Relaxed surfaces of Ta3Al2C (P4132)

Miller indices refer to the conventional cell with roughly a = 7.1 Å. A slab's termination, or an adsorbate's site, needn't be the most stable one. Unless it was free, the lattice is the bulk crystal's, which may come from another functional.

A (110) slab with H added as an adsorbate (Al16C8HTa24), relaxed in r2SCAN with the first 28 atoms held:
49
Lattice="7.0587 0 0 0 9.9825 0 0 0 24.0847" pbc="T T F"
Al 3.963 2.413 6.35
Al 4.86 5.074 6.35
Ta 5.502 7.808 6.407
Ta 3.322 9.662 6.407
Al 5.897 0.61 6.873
Al 2.926 6.877 6.873
C 0.882 3.743 7.324
Ta 1.47 1.656 7.56
Ta 0.294 5.831 7.56
Ta 0.882 8.735 7.835
Ta 6.097 3.254 8.191
Ta 2.726 4.233 8.191
C 6.153 7.519 8.341
C 2.67 9.951 8.341
Ta 4.412 8.735 8.839
Ta 3.812 1.673 9.17
Ta 5.011 5.814 9.17
Al 6.532 0.707 9.487
C 4.412 3.743 9.531
Al 2.291 6.78 9.487
Al 1.263 2.489 10.239
Al 0.502 4.997 10.239
Ta 6.751 7.872 10.409
Ta 2.072 9.597 10.409
Ta 5.602 2.881 11.175
Ta 3.222 4.606 11.175
Al 4.792 0.006 11.346
Al 4.031 7.481 11.346
C 0.882 8.735 12.049
Al 3.01 1.79 12.084
Al 5.813 5.697 12.085
Ta 0.291 0.838 12.426
Ta 1.474 6.649 12.426
Ta 0.882 3.743 12.754
C 6.19 2.531 13.251
C 2.633 4.957 13.251
Ta 6.263 8.252 13.389
Ta 2.561 9.218 13.389
Ta 4.411 3.744 13.768
Ta 4.996 0.842 14.016
Ta 3.827 6.646 14.016
C 4.412 8.735 14.243
Al 2.369 1.863 14.667
Al 6.454 5.624 14.667
Al 0.423 0.083 15.238
Ta 6.869 2.825 15.204
Ta 1.953 4.662 15.204
Al 1.342 7.404 15.238
H 0.885 3.741 16.536

A (110) slab with H added as an adsorbate (Al16C8HTa24), relaxed in r2SCAN with the first 28 atoms held:
49
Lattice="7.0587 0 0 0 9.9825 0 0 0 24.0847" pbc="T T F"
Al 3.963 2.413 6.35
Al 4.86 5.074 6.35
Ta 5.502 7.808 6.407
Ta 3.322 9.662 6.407
Al 5.897 0.61 6.873
Al 2.926 6.877 6.873
C 0.882 3.743 7.324
Ta 1.47 1.656 7.56
Ta 0.294 5.831 7.56
Ta 0.882 8.735 7.835
Ta 6.097 3.254 8.191
Ta 2.726 4.233 8.191
C 6.153 7.519 8.341
C 2.67 9.951 8.341
Ta 4.412 8.735 8.839
Ta 3.812 1.673 9.17
Ta 5.011 5.814 9.17
Al 6.532 0.707 9.487
C 4.412 3.743 9.531
Al 2.291 6.78 9.487
Al 1.263 2.489 10.239
Al 0.502 4.997 10.239
Ta 6.751 7.872 10.409
Ta 2.072 9.597 10.409
Ta 5.602 2.881 11.175
Ta 3.222 4.606 11.175
Al 4.792 0.006 11.346
Al 4.031 7.481 11.346
Al 3.003 1.79 12.095
Al 5.822 5.695 12.103
C 0.883 8.729 12.055
Ta 0.284 0.82 12.417
Ta 1.483 6.659 12.423
Ta 0.892 3.744 12.742
C 6.2 2.534 13.223
C 2.648 4.953 13.247
Ta 6.251 8.252 13.396
Ta 2.573 9.23 13.386
Ta 4.419 3.737 13.799
Ta 4.981 0.853 14.049
Ta 3.825 6.653 14.029
C 4.411 8.744 14.275
Al 2.306 1.881 14.673
Al 6.471 5.6 14.717
Al 0.44 0.069 15.231
Ta 6.855 2.805 15.155
Ta 1.985 4.697 15.18
Al 1.329 7.415 15.24
H 4.91 2.428 15.364

A (110) slab with N added as an adsorbate (Al16C8NTa24), relaxed in r2SCAN with the first 28 atoms held:
49
Lattice="7.0587 0 0 0 9.9825 0 0 0 24.0847" pbc="T T F"
Al 3.963 2.413 6.35
Al 4.86 5.074 6.35
Ta 5.502 7.808 6.407
Ta 3.322 9.662 6.407
Al 5.897 0.61 6.873
Al 2.926 6.877 6.873
C 0.882 3.743 7.324
Ta 1.47 1.656 7.56
Ta 0.294 5.831 7.56
Ta 0.882 8.735 7.835
Ta 6.097 3.254 8.191
Ta 2.726 4.233 8.191
C 6.153 7.519 8.341
C 2.67 9.951 8.341
Ta 4.412 8.735 8.839
Ta 3.812 1.673 9.17
Ta 5.011 5.814 9.17
Al 6.532 0.707 9.487
C 4.412 3.743 9.531
Al 2.291 6.78 9.487
Al 1.263 2.489 10.239
Al 0.502 4.997 10.239
Ta 6.751 7.872 10.409
Ta 2.072 9.597 10.409
Ta 5.602 2.881 11.175
Ta 3.222 4.606 11.175
Al 4.792 0.006 11.346
Al 4.031 7.481 11.346
C 0.891 8.725 12.044
Al 2.999 1.796 12.096
Al 5.822 5.695 12.083
Ta 0.282 0.812 12.423
Ta 1.48 6.651 12.411
Ta 0.888 3.738 12.75
C 6.202 2.525 13.237
C 2.652 5.009 13.281
Ta 6.307 8.232 13.414
Ta 2.587 9.227 13.361
Ta 4.411 3.729 13.729
Ta 4.997 0.843 14.015
Ta 3.791 6.684 14.219
C 4.437 8.75 14.216
Al 6.463 5.573 14.647
Al 2.364 1.891 14.707
Al 0.454 0.092 15.246
Ta 6.804 2.778 15.193
Ta 1.964 4.66 15.212
Al 1.283 7.502 15.257
N 2.716 6.409 15.856

A (110) slab with N added as an adsorbate (Al16C8NTa24), relaxed in r2SCAN with the first 28 atoms held:
49
Lattice="7.0587 0 0 0 9.9825 0 0 0 24.0847" pbc="T T F"
Al 3.963 2.413 6.35
Al 4.86 5.074 6.35
Ta 5.502 7.808 6.407
Ta 3.322 9.662 6.407
Al 5.897 0.61 6.873
Al 2.926 6.877 6.873
C 0.882 3.743 7.324
Ta 1.47 1.656 7.56
Ta 0.294 5.831 7.56
Ta 0.882 8.735 7.835
Ta 6.097 3.254 8.191
Ta 2.726 4.233 8.191
C 6.153 7.519 8.341
C 2.67 9.951 8.341
Ta 4.412 8.735 8.839
Ta 3.812 1.673 9.17
Ta 5.011 5.814 9.17
Al 6.532 0.707 9.487
C 4.412 3.743 9.531
Al 2.291 6.78 9.487
Al 1.263 2.489 10.239
Al 0.502 4.997 10.239
Ta 6.751 7.872 10.409
Ta 2.072 9.597 10.409
Ta 5.602 2.881 11.175
Ta 3.222 4.606 11.175
Al 4.792 0.006 11.346
Al 4.031 7.481 11.346
C 0.882 8.735 12.043
Al 3 1.8 12.074
Al 5.823 5.687 12.074
Ta 0.275 0.832 12.415
Ta 1.49 6.655 12.415
Ta 0.882 3.743 12.882
C 6.171 2.492 13.27
C 2.653 4.994 13.27
Ta 6.262 8.248 13.376
Ta 2.561 9.221 13.376
Ta 4.412 3.743 13.743
Ta 4.965 0.828 14.017
Ta 3.859 6.659 14.017
C 4.412 8.735 14.239
Al 2.373 1.831 14.627
Al 6.451 5.656 14.627
Al 0.424 0.044 15.21
Al 1.341 7.443 15.21
Ta 6.885 2.753 15.319
Ta 1.939 4.734 15.319
N 0.882 3.743 16.563
